Relaxed surfaces of Cu6PtO8 (Immm)

Miller indices refer to the conventional cell with roughly a = 5.7 Å, b = 5.8 Å, c = 10.3 Å. A slab's termination, or an adsorbate's site, needn't be the most stable one. Unless it was free, the lattice is the bulk crystal's, which may come from another functional.

A (011) slab (12 Cu, 16 O and 2 Pt atoms), relaxed in RPBE with the first 15 atoms held:
30
Lattice="5.8463 0 0 2.9232 6.0354 0 0 0 23.5036" pbc="T T F"
O 5.846 5.563 9.703
O 2.923 5.698 9.761
Cu 5.846 1.543 10.415
Cu 4.385 4.56 10.415
Cu 7.308 4.56 10.415
O 5.846 3.423 11.07
O 2.923 3.558 11.128
O 5.846 1.195 12.375
O 2.923 1.18 12.522
Cu 1.462 0.068 13.048
Cu 4.385 0.068 13.048
Pt 2.923 3.086 13.048
Cu 5.846 3.086 13.048
O 2.923 4.991 13.574
O 5.846 4.976 13.721
O 2.923 4.348 7.166
O 5.846 4.294 7.199
O 2.923 1.927 7.486
Cu 4.389 3.15 7.565
Cu 7.303 3.15 7.565
Pt 2.923 0.083 7.838
Cu 5.846 0.081 7.75
O 5.846 1.953 8.247
O 2.923 2.648 15.004
O 5.846 2.82 15.142
Cu 1.455 1.63 15.712
Cu 4.391 1.63 15.712
Cu 5.846 4.734 15.67
O 2.923 0.48 16.259
O 5.846 0.73 16.388

A (011) slab (12 Cu, 16 O and 2 Pt atoms), relaxed in RPBE with the first 15 atoms held:
30
Lattice="5.8463 0 0 2.9232 6.0354 0 0 0 23.5036" pbc="T T F"
O 2.923 4.348 5.916
O 5.846 4.294 5.949
O 2.923 1.927 6.236
Cu 4.389 3.15 6.315
Cu 7.303 3.15 6.315
Cu 5.846 0.081 6.5
Pt 2.923 0.083 6.588
O 5.846 1.953 6.997
O 5.846 5.563 8.453
O 2.923 5.698 8.511
Cu 5.846 1.543 9.165
Cu 4.385 4.56 9.165
Cu 7.308 4.56 9.165
O 5.846 3.423 9.82
O 2.923 3.558 9.878
O 5.846 1.236 11.166
O 2.923 1.211 11.284
Cu 1.455 0.089 11.768
Cu 4.391 0.089 11.768
Pt 2.923 3.112 11.819
Cu 5.846 3.097 11.81
O 2.923 5.015 12.309
O 5.846 4.972 12.301
O 2.923 2.693 13.771
O 5.846 2.865 13.874
Cu 5.846 4.78 14.328
Cu 1.453 1.663 14.442
Cu 4.393 1.663 14.442
O 2.923 0.505 14.959
O 5.846 0.745 15.095

A (011) slab (12 Cu, 16 O and 2 Pt atoms), relaxed in RPBE with the first 15 atoms held:
30
Lattice="5.8463 0 0 2.9232 6.0354 0 0 0 23.5036" pbc="T T F"
O 5.846 0.73 5.866
O 2.923 0.48 5.994
Cu 1.455 1.63 6.541
Cu 4.391 1.63 6.541
Cu 5.846 4.734 6.584
O 5.846 2.82 7.111
O 2.923 2.648 7.249
O 5.846 4.976 8.533
O 2.923 4.991 8.679
Cu 1.462 0.068 9.206
Cu 4.385 0.068 9.206
Pt 2.923 3.086 9.206
Cu 5.846 3.086 9.206
O 2.923 1.18 9.732
O 5.846 1.195 9.878
O 2.923 3.516 11.132
O 5.846 3.425 11.215
Cu 4.37 4.567 11.806
Cu 7.323 4.567 11.806
Cu 5.846 1.583 11.892
O 2.923 5.743 12.377
O 5.846 5.57 12.53
O 5.846 1.946 13.988
Pt 2.923 0.08 14.395
Cu 5.846 0.073 14.464
O 2.923 1.924 14.745
Cu 4.388 3.148 14.662
Cu 7.304 3.148 14.662
O 2.923 4.345 15.043
O 5.846 4.291 15.03

A (011) slab with H2O added as an adsorbate (24 Cu, 2 H, 33 O and 4 Pt atoms), relaxed in RPBE with the first 30 atoms held:
63
Lattice="2.9232 6.0354 0 -8.7695 6.0354 0 0 0 23.5036" pbc="T T F"
O -5.846 4.294 5.949
O -2.923 4.348 5.916
O 0 4.294 5.949
O -5.846 10.383 5.916
O -5.846 7.962 6.236
O 0 7.962 6.236
Cu -4.389 3.15 6.315
Cu -1.457 3.15 6.315
Cu 1.457 3.15 6.315
Cu -4.38 9.186 6.315
Cu 0 0.081 6.5
Cu -2.923 6.116 6.5
Pt -5.846 6.118 6.588
Pt 0 6.118 6.588
O 0 1.953 6.997
O -2.923 7.989 6.997
O -5.846 5.563 8.453
O 0 5.563 8.453
O -2.923 5.698 8.511
O -5.846 11.733 8.511
Cu 0 1.543 9.165
Cu -4.385 4.56 9.165
Cu -1.462 4.56 9.165
Cu 1.462 4.56 9.165
Cu -2.923 7.578 9.165
Cu -4.385 10.596 9.165
O 0 3.423 9.82
O -2.923 9.458 9.82
O -2.923 3.558 9.878
O -5.846 9.593 9.878
O -0.005 1.223 11.165
O -2.914 7.269 11.162
O -5.845 7.238 11.268
O 0.005 7.243 11.305
Cu -4.376 6.123 11.749
Pt -2.908 3.116 11.815
Cu 0.004 3.091 11.804
Cu -7.313 6.118 11.767
Cu -1.467 6.129 11.801
Cu 1.463 6.114 11.792
Pt -5.832 9.134 11.812
Cu -2.918 9.129 11.805
O -5.837 4.969 12.291
O -2.926 5.019 12.301
O -5.84 11.037 12.329
O -0.022 4.967 12.377
O -2.876 2.73 13.766
O 0.107 2.809 13.808
O -5.801 8.674 13.776
O -2.888 8.887 13.857
Cu -5.758 4.75 14.326
Cu 0.302 4.755 14.338
Cu -1.401 1.708 14.432
Cu -7.259 7.609 14.444
Cu -4.305 7.655 14.44
Cu -1.411 7.703 14.412
O 0.068 6.577 14.879
O -5.767 6.488 14.99
O -2.842 6.748 15.067
H -6.326 9.942 15.08
O 0.011 0.777 15.191
H 2.356 5.408 15.55
O 1.873 4.503 15.621

A (011) slab with H2O added as an adsorbate (24 Cu, 2 H, 33 O and 4 Pt atoms), relaxed in RPBE with the first 30 atoms held:
63
Lattice="2.9232 6.0354 0 -8.7695 6.0354 0 0 0 23.5036" pbc="T T F"
O 0 0.73 5.866
O -2.923 6.765 5.866
O -5.846 6.515 5.994
O 0 6.515 5.994
Cu -1.455 1.63 6.541
Cu -7.314 7.665 6.541
Cu -4.379 7.665 6.541
Cu -1.468 7.665 6.541
Cu -5.846 4.734 6.584
Cu 0 4.734 6.584
O 0 2.82 7.111
O -2.923 8.855 7.111
O -2.923 2.648 7.249
O -5.846 8.683 7.249
O -5.846 4.976 8.533
O 0 4.976 8.533
O -2.923 4.991 8.679
O -5.846 11.027 8.679
Pt -2.923 3.086 9.206
Cu 0 3.086 9.206
Cu -7.308 6.103 9.206
Cu -4.385 6.103 9.206
Cu -1.462 6.103 9.206
Cu 1.462 6.103 9.206
Pt -5.846 9.121 9.206
Cu -2.923 9.121 9.206
O -5.846 7.215 9.732
O 0 7.215 9.732
O 0 1.195 9.878
O -2.923 7.23 9.878
O -2.904 3.528 11.12
O -5.865 9.555 11.134
O 0.003 3.415 11.223
O -2.924 9.447 11.215
Cu -4.368 4.545 11.807
Cu -1.46 4.57 11.815
Cu 1.462 4.57 11.828
Cu -4.399 10.58 11.819
Cu 0.008 1.556 11.885
Cu -2.927 7.598 11.883
O -2.916 5.725 12.355
O -5.851 11.753 12.378
O -0.005 5.608 12.543
O -5.838 5.523 12.579
O 0.04 1.869 13.955
O -2.953 7.905 13.963
O 0.009 7.953 13.976
Cu -2.938 6.008 14.434
Pt -0.018 6.035 14.449
Cu -4.37 3.027 14.507
Cu -1.465 3.033 14.506
Cu -8.742 6.03 14.466
Pt -5.816 6.021 14.464
Cu 1.463 3.075 14.708
Cu -4.374 9.111 14.705
O -5.842 7.877 14.809
O -2.921 4.207 14.977
O -5.784 4.173 15.06
O -0.053 4.166 15.097
O -5.837 10.322 15.125
O -0.044 6.392 16.64
H -0.115 5.432 16.845
H 0.866 6.632 16.893

A (011) slab (24 Cu, 32 O and 4 Pt atoms), relaxed in RPBE with the first 30 atoms held:
60
Lattice="2.9232 6.0354 0 -8.7695 6.0354 0 0 0 23.5036" pbc="T T F"
O -5.846 4.294 5.949
O -2.923 4.348 5.916
O 0 4.294 5.949
O -5.846 10.383 5.916
O -5.846 7.962 6.236
O 0 7.962 6.236
Cu -4.389 3.15 6.315
Cu -1.457 3.15 6.315
Cu 1.457 3.15 6.315
Cu -4.38 9.186 6.315
Cu 0 0.081 6.5
Cu -2.923 6.116 6.5
Pt -5.846 6.118 6.588
Pt 0 6.118 6.588
O 0 1.953 6.997
O -2.923 7.989 6.997
O -5.846 5.563 8.453
O 0 5.563 8.453
O -2.923 5.698 8.511
O -5.846 11.733 8.511
Cu 0 1.543 9.165
Cu -4.385 4.56 9.165
Cu -1.462 4.56 9.165
Cu 1.462 4.56 9.165
Cu -2.923 7.578 9.165
Cu -4.385 10.596 9.165
O 0 3.423 9.82
O -2.923 9.458 9.82
O -2.923 3.558 9.878
O -5.846 9.593 9.878
O 0.006 1.234 11.166
O -2.916 7.27 11.165
O -5.839 7.246 11.285
O 0.007 7.245 11.284
Pt -2.916 3.11 11.819
Cu 0.006 3.096 11.81
Cu -7.307 6.123 11.768
Cu -4.371 6.124 11.768
Cu -1.461 6.123 11.767
Cu 1.475 6.123 11.767
Pt -5.84 9.146 11.82
Cu -2.916 9.131 11.81
O -5.838 4.971 12.302
O -2.916 5.013 12.309
O 0.008 4.971 12.302
O -5.839 11.049 12.311
O -2.91 2.693 13.771
O -5.834 8.728 13.772
O 0.011 2.863 13.873
O -2.909 8.898 13.873
Cu -5.833 4.778 14.328
Cu 0.013 4.778 14.33
Cu -1.441 1.662 14.445
Cu -7.303 7.697 14.444
Cu -4.363 7.697 14.443
Cu -1.456 7.697 14.444
O -5.832 6.538 14.958
O 0.012 6.539 14.96
O 0.013 0.747 15.1
O -2.91 6.78 15.095

A (011) slab with NH3 added as an adsorbate (24 Cu, 3 H, 1 N, 32 O and 4 Pt atoms), relaxed in RPBE with the first 30 atoms held:
64
Lattice="2.9232 6.0354 0 -8.7695 6.0354 0 0 0 23.5036" pbc="T T F"
O -5.846 4.294 5.949
O -2.923 4.348 5.916
O 0 4.294 5.949
O -5.846 10.383 5.916
O -5.846 7.962 6.236
O 0 7.962 6.236
Cu -4.389 3.15 6.315
Cu -1.457 3.15 6.315
Cu 1.457 3.15 6.315
Cu -4.38 9.186 6.315
Cu 0 0.081 6.5
Cu -2.923 6.116 6.5
Pt -5.846 6.118 6.588
Pt 0 6.118 6.588
O 0 1.953 6.997
O -2.923 7.989 6.997
O -5.846 5.563 8.453
O 0 5.563 8.453
O -2.923 5.698 8.511
O -5.846 11.733 8.511
Cu 0 1.543 9.165
Cu -4.385 4.56 9.165
Cu -1.462 4.56 9.165
Cu 1.462 4.56 9.165
Cu -2.923 7.578 9.165
Cu -4.385 10.596 9.165
O 0 3.423 9.82
O -2.923 9.458 9.82
O -2.923 3.558 9.878
O -5.846 9.593 9.878
O 0.009 1.229 11.167
O -2.938 7.253 11.161
O -5.843 7.234 11.314
O -0.006 7.238 11.256
Pt -2.926 3.095 11.815
Cu -0.011 3.095 11.808
Cu -7.309 6.119 11.804
Cu -4.379 6.111 11.823
Cu -1.472 6.114 11.752
Cu 1.465 6.126 11.754
Pt -5.859 9.147 11.812
Cu -2.92 9.124 11.798
O -2.914 4.996 12.324
O 0 4.974 12.286
O -5.857 11.051 12.312
O -5.842 4.959 12.426
O -2.947 2.638 13.757
O -5.87 8.751 13.765
O -2.958 8.823 13.793
O -0.052 2.87 13.864
Cu -0.043 4.777 14.323
Cu -6.09 4.721 14.373
Cu -1.507 7.648 14.427
Cu -7.355 7.738 14.436
Cu -4.409 7.66 14.372
Cu -1.478 1.634 14.47
O -5.895 6.58 14.888
O -0.025 6.514 15.005
O -2.975 6.762 15.109
O 0.001 0.774 15.192
H -4.946 11.167 16.011
N -4.124 10.552 16.141
H -4.429 9.619 16.425
H -6.481 4.918 16.89
